Relaxed structures from a DFT study of SiHI adsorbed on Ni-terminated δ-Ni2Si(100) (axes b < a < c)

They can include metastable forms and reference structures, such as a clean host or a free molecule. Learned potentials proposed many of the starting structures, and made any amorphous part.

A slab (HINi48Si25), relaxed in rev-vdW-DF2 with the first 32 atoms held:
75
Lattice="10.2355 0 0 -0.551 10.2207 0 0 0 22.5" pbc="T T F"
Ni 0.311 1.679 6
Ni 7.85 4.234 6
Ni 5.154 6.789 6
Ni 2.457 9.344 6
Ni 4.737 0.949 6.646
Ni 2.041 3.504 6.646
Ni 9.58 6.059 6.646
Ni 6.883 8.614 6.646
Si 9.008 0.055 6.872
Si 6.311 2.61 6.872
Si 3.615 5.165 6.872
Si 0.918 7.72 6.872
Si 2.542 1.332 7.232
Si -0.155 3.887 7.232
Si 7.384 6.443 7.232
Si 4.687 8.998 7.232
Ni 8.507 2.226 7.459
Ni 5.81 4.782 7.459
Ni 3.114 7.337 7.459
Ni 0.417 9.892 7.459
Ni 6.777 0.401 8.104
Ni 4.081 2.956 8.104
Ni 1.384 5.511 8.104
Ni 8.923 8.067 8.104
Ni 0.762 2.154 8.508
Ni 8.3 4.709 8.508
Ni 5.604 7.264 8.508
Ni 2.907 9.819 8.508
Ni 9.268 0.329 9.154
Ni 6.571 2.884 9.154
Ni 3.874 5.439 9.154
Ni 1.178 7.994 9.154
Si 4.991 1.225 9.343
Si 2.302 3.777 9.344
Si 9.844 6.329 9.342
Si 7.141 8.885 9.309
Si 8.733 2.469 9.788
Si 6.034 5.015 9.79
Si 3.337 7.574 9.787
Si 0.643 10.129 9.784
Ni 2.775 1.577 9.931
Ni 0.082 4.134 9.927
Ni 7.62 6.686 9.91
Ni 4.923 9.244 9.921
Ni 7.178 0.858 10.538
Ni 4.497 3.398 10.542
Ni 1.806 5.952 10.544
Ni 9.347 8.495 10.572
Ni 0.341 1.716 11.046
Ni 7.89 4.27 11.044
Ni 5.177 6.81 11.048
Ni 2.482 9.382 11.046
Ni 6.848 8.569 11.536
Ni 4.729 0.929 11.578
Ni 2.019 3.48 11.571
Ni 9.557 6.043 11.574
Si 8.971 0.039 12.036
Ni 5.787 4.74 12.234
Si 7.372 6.402 12.227
Ni 3.082 7.304 12.235
Si 4.63 8.988 12.227
Ni 0.399 9.86 12.244
Si 2.525 1.314 12.256
Ni 8.464 2.217 12.254
Si 6.23 2.524 12.31
Si -0.173 3.869 12.255
Si 3.55 5.091 12.274
Si 0.852 7.638 12.268
Ni 6.768 0.312 12.924
Ni 4.032 2.918 12.907
Ni 1.348 5.461 12.901
Ni 8.866 8.036 12.965
Si 7.048 8.824 14.043
H 8.634 8.498 14.492
I 5.831 7.356 15.664

A slab (HINi48Si25), relaxed in rev-vdW-DF2 with the first 32 atoms held:
75
Lattice="10.2355 0 0 -0.551 10.2207 0 0 0 22.5" pbc="T T F"
Ni 0.311 1.679 6
Ni 7.85 4.234 6
Ni 5.154 6.789 6
Ni 2.457 9.344 6
Ni 4.737 0.949 6.646
Ni 2.041 3.504 6.646
Ni 9.58 6.059 6.646
Ni 6.883 8.614 6.646
Si 9.008 0.055 6.872
Si 6.311 2.61 6.872
Si 3.615 5.165 6.872
Si 0.918 7.72 6.872
Si 2.542 1.332 7.232
Si -0.155 3.887 7.232
Si 7.384 6.443 7.232
Si 4.687 8.998 7.232
Ni 8.507 2.226 7.459
Ni 5.81 4.782 7.459
Ni 3.114 7.337 7.459
Ni 0.417 9.892 7.459
Ni 6.777 0.401 8.104
Ni 4.081 2.956 8.104
Ni 1.384 5.511 8.104
Ni 8.923 8.067 8.104
Ni 0.762 2.154 8.508
Ni 8.3 4.709 8.508
Ni 5.604 7.264 8.508
Ni 2.907 9.819 8.508
Ni 9.268 0.329 9.154
Ni 6.571 2.884 9.154
Ni 3.874 5.439 9.154
Ni 1.178 7.994 9.154
Si 4.989 1.217 9.318
Si 2.289 3.779 9.346
Si 7.144 8.881 9.322
Si 9.844 6.327 9.353
Si 8.752 2.485 9.733
Si 6.045 5.029 9.785
Si 3.341 7.58 9.789
Si 0.646 10.139 9.789
Ni 2.776 1.576 9.948
Ni 0.082 4.134 9.95
Ni 7.624 6.688 9.929
Ni 4.931 9.251 9.921
Ni 4.46 3.427 10.515
Ni 1.802 5.957 10.539
Ni 9.368 8.49 10.531
Ni 7.262 0.879 10.582
Ni 5.192 6.83 11.038
Ni 0.238 1.715 11.085
Ni 7.896 4.209 11.055
Ni 2.495 9.375 11.054
Ni 6.862 8.598 11.548
Ni 4.737 0.895 11.556
Ni 2.016 3.469 11.58
Ni 9.544 6.022 11.584
Si 6.287 2.61 11.917
Si 8.415 10.215 12.107
Ni 5.768 4.773 12.225
Ni 3.08 7.3 12.232
Ni 0.404 9.856 12.224
Si 2.488 1.325 12.258
Si -0.19 3.85 12.284
Si 3.528 5.084 12.276
Si 7.361 6.426 12.263
Si 0.84 7.636 12.285
Si 4.684 8.936 12.254
Ni 8.455 2.207 12.552
Ni 4.087 2.878 12.892
Ni 1.333 5.464 12.897
Ni 8.874 8.04 12.88
Ni 6.712 0.326 12.979
Si 4.916 1.199 14.032
I 7.628 1.61 14.998
H 4.376 0.421 15.202

A slab (HINi48Si25), relaxed in rev-vdW-DF2 with the first 32 atoms held:
75
Lattice="10.2355 0 0 -0.551 10.2207 0 0 0 22.5" pbc="T T F"
Ni 0.311 1.679 6
Ni 7.85 4.234 6
Ni 5.154 6.789 6
Ni 2.457 9.344 6
Ni 4.737 0.949 6.646
Ni 2.041 3.504 6.646
Ni 9.58 6.059 6.646
Ni 6.883 8.614 6.646
Si 9.008 0.055 6.872
Si 6.311 2.61 6.872
Si 3.615 5.165 6.872
Si 0.918 7.72 6.872
Si 2.542 1.332 7.232
Si -0.155 3.887 7.232
Si 7.384 6.443 7.232
Si 4.687 8.998 7.232
Ni 8.507 2.226 7.459
Ni 5.81 4.782 7.459
Ni 3.114 7.337 7.459
Ni 0.417 9.892 7.459
Ni 6.777 0.401 8.104
Ni 4.081 2.956 8.104
Ni 1.384 5.511 8.104
Ni 8.923 8.067 8.104
Ni 0.762 2.154 8.508
Ni 8.3 4.709 8.508
Ni 5.604 7.264 8.508
Ni 2.907 9.819 8.508
Ni 9.268 0.329 9.154
Ni 6.571 2.884 9.154
Ni 3.874 5.439 9.154
Ni 1.178 7.994 9.154
Si 4.993 1.23 9.336
Si 2.301 3.782 9.343
Si 7.145 8.892 9.313
Si 9.85 6.333 9.351
Si 3.352 7.593 9.724
Si 8.743 2.47 9.787
Si 6.036 5.02 9.787
Si 0.648 10.114 9.809
Ni 2.764 1.571 9.924
Ni 0.096 4.153 9.93
Ni 7.622 6.691 9.908
Ni 4.922 9.254 9.891
Ni 4.496 3.381 10.527
Ni 7.185 0.85 10.558
Ni 1.884 6.047 10.634
Ni 9.335 8.492 10.574
Ni 7.898 4.267 11.044
Ni 5.087 6.807 11.027
Ni 0.34 1.692 11.057
Ni 2.482 9.255 11.094
Ni 6.818 8.545 11.534
Ni 4.682 0.919 11.558
Ni 2.006 3.48 11.563
Ni 9.579 6.058 11.586
Si 8.415 10.216 12.104
Ni 8.466 2.199 12.237
Ni 5.767 4.736 12.193
Si 3.531 5.113 12.227
Si 7.365 6.366 12.204
Si 4.64 8.995 12.18
Si 2.501 1.3 12.252
Si 6.219 2.528 12.254
Si -0.178 3.867 12.252
Ni 0.394 9.828 12.267
Si 0.88 7.623 12.352
Ni 3.149 7.33 12.675
Ni 6.732 0.342 12.928
Ni 4.014 2.924 12.879
Ni 1.347 5.437 12.955
Ni 8.807 8.011 12.969
Si 6.953 8.734 14.035
H 7.017 0.065 14.483
I 4.544 7.481 14.917

A slab (HINi48Si25), relaxed in rev-vdW-DF2 with the first 32 atoms held:
75
Lattice="10.2355 0 0 -0.551 10.2207 0 0 0 22.5" pbc="T T F"
Ni 0.311 1.679 6
Ni 7.85 4.234 6
Ni 5.154 6.789 6
Ni 2.457 9.344 6
Ni 4.737 0.949 6.646
Ni 2.041 3.504 6.646
Ni 9.58 6.059 6.646
Ni 6.883 8.614 6.646
Si 9.008 0.055 6.872
Si 6.311 2.61 6.872
Si 3.615 5.165 6.872
Si 0.918 7.72 6.872
Si 2.542 1.332 7.232
Si -0.155 3.887 7.232
Si 7.384 6.443 7.232
Si 4.687 8.998 7.232
Ni 8.507 2.226 7.459
Ni 5.81 4.782 7.459
Ni 3.114 7.337 7.459
Ni 0.417 9.892 7.459
Ni 6.777 0.401 8.104
Ni 4.081 2.956 8.104
Ni 1.384 5.511 8.104
Ni 8.923 8.067 8.104
Ni 0.762 2.154 8.508
Ni 8.3 4.709 8.508
Ni 5.604 7.264 8.508
Ni 2.907 9.819 8.508
Ni 9.268 0.329 9.154
Ni 6.571 2.884 9.154
Ni 3.874 5.439 9.154
Ni 1.178 7.994 9.154
Si 5.008 1.218 9.331
Si 2.282 3.77 9.261
Si 9.831 6.338 9.372
Si 7.147 8.888 9.361
Si 6.066 5.046 9.701
Si 8.717 2.478 9.813
Si 3.342 7.586 9.784
Si 0.649 10.136 9.792
Ni 2.801 1.593 9.894
Ni 0.058 4.128 9.933
Ni 4.926 9.244 9.93
Ni 7.626 6.694 9.952
Ni 7.208 0.826 10.54
Ni 1.746 5.983 10.541
Ni 9.339 8.509 10.537
Ni 4.639 3.423 10.639
Ni 5.211 6.765 11.029
Ni 2.505 9.396 11.04
Ni 0.341 1.706 11.061
Ni 7.711 4.28 11.125
Ni 2.03 3.465 11.462
Ni 4.731 0.953 11.559
Ni 9.563 5.978 11.619
Ni 6.843 8.586 11.593
Si 3.595 5.145 11.804
Si 2.514 1.283 12.201
Ni 8.476 2.206 12.221
Ni 3.093 7.33 12.208
Ni 0.387 9.83 12.219
Si 6.234 2.595 12.303
Si -0.135 3.846 12.286
Si 7.35 6.409 12.273
Si 0.841 7.606 12.298
Si 4.669 8.997 12.266
Si 8.384 10.203 12.286
Ni 5.701 4.833 12.703
Ni 6.732 0.391 12.901
Ni 8.878 8.014 12.888
Ni 3.969 2.884 12.968
Ni 1.465 5.412 12.953
Si 3.138 4.614 14.217
H 3.578 3.018 14.515
I 5.429 5.578 15.192
